Relaxed crystal structures

Ac2OsO6 (P21/c), relaxed in r2SCAN+rVV10:
{"group": "P2_1/c", "cell": {"a": 5.592, "b": 6.532, "c": 9.019, "beta": 121.71}, "sites": [["Ac", "4e", 0.2874, 0.09, 0.7447], ["Os", "2a", 0, 0, 0], ["O", "4e", 0.1252, 0.0426, 0.2374], ["O", "4e", 0.1896, 0.7414, 0.0574], ["O", "4e", 0.3394, 0.1467, 0.0436]]}

MnAs2O6 (P-31m), relaxed in r2SCAN+rVV10:
{"group": "P-31m", "cell": {"a": 4.801, "c": 4.654}, "sites": [["Mn", "1a", 0, 0, 0], ["As", "2d", "1/3", "2/3", 0.5], ["O", "6k", 0.3679, 0, 0.2815]]}

VMo2O6 (P42/mnm), relaxed in r2SCAN+rVV10:
{"group": "P4_2/mnm", "cell": {"a": 4.729, "c": 8.49}, "sites": [["V", "2a", 0, 0, 0], ["Mo", "4e", 0, 0, 0.3486], ["O", "4f", 0.2775, 0.2775, 0], ["O", "8j", 0.2945, 0.2945, 0.3306]]}

InV2O6 (C2/m), relaxed in r2SCAN+rVV10:
{"group": "C2/m", "cell": {"a": 9.406, "b": 3.552, "c": 6.72, "beta": 115.04}, "sites": [["In", "2a", 0, 0, 0], ["V", "4i", 0.1801, 0, 0.6301], ["O", "4i", 0.0232, 0, 0.6972], ["O", "4i", 0.2963, 0, 0.4241], ["O", "4i", 0.3462, 0, 0.8884]]}

CuV2O6 (P-1), relaxed in r2SCAN+rVV10:
{"group": "P-1", "cell": {"a": 3.527, "b": 4.835, "c": 6.417, "alpha": 69.03, "beta": 87.28, "gamma": 70.55}, "sites": [["Cu", "1a", 0, 0, 0], ["V", "2i", 0.1744, 0.6202, 0.653], ["O", "2i", 0.0228, 0.9468, 0.7206], ["O", "2i", 0.2851, 0.3141, 0.8921], ["O", "2i", 0.3129, 0.3851, 0.4318]]}
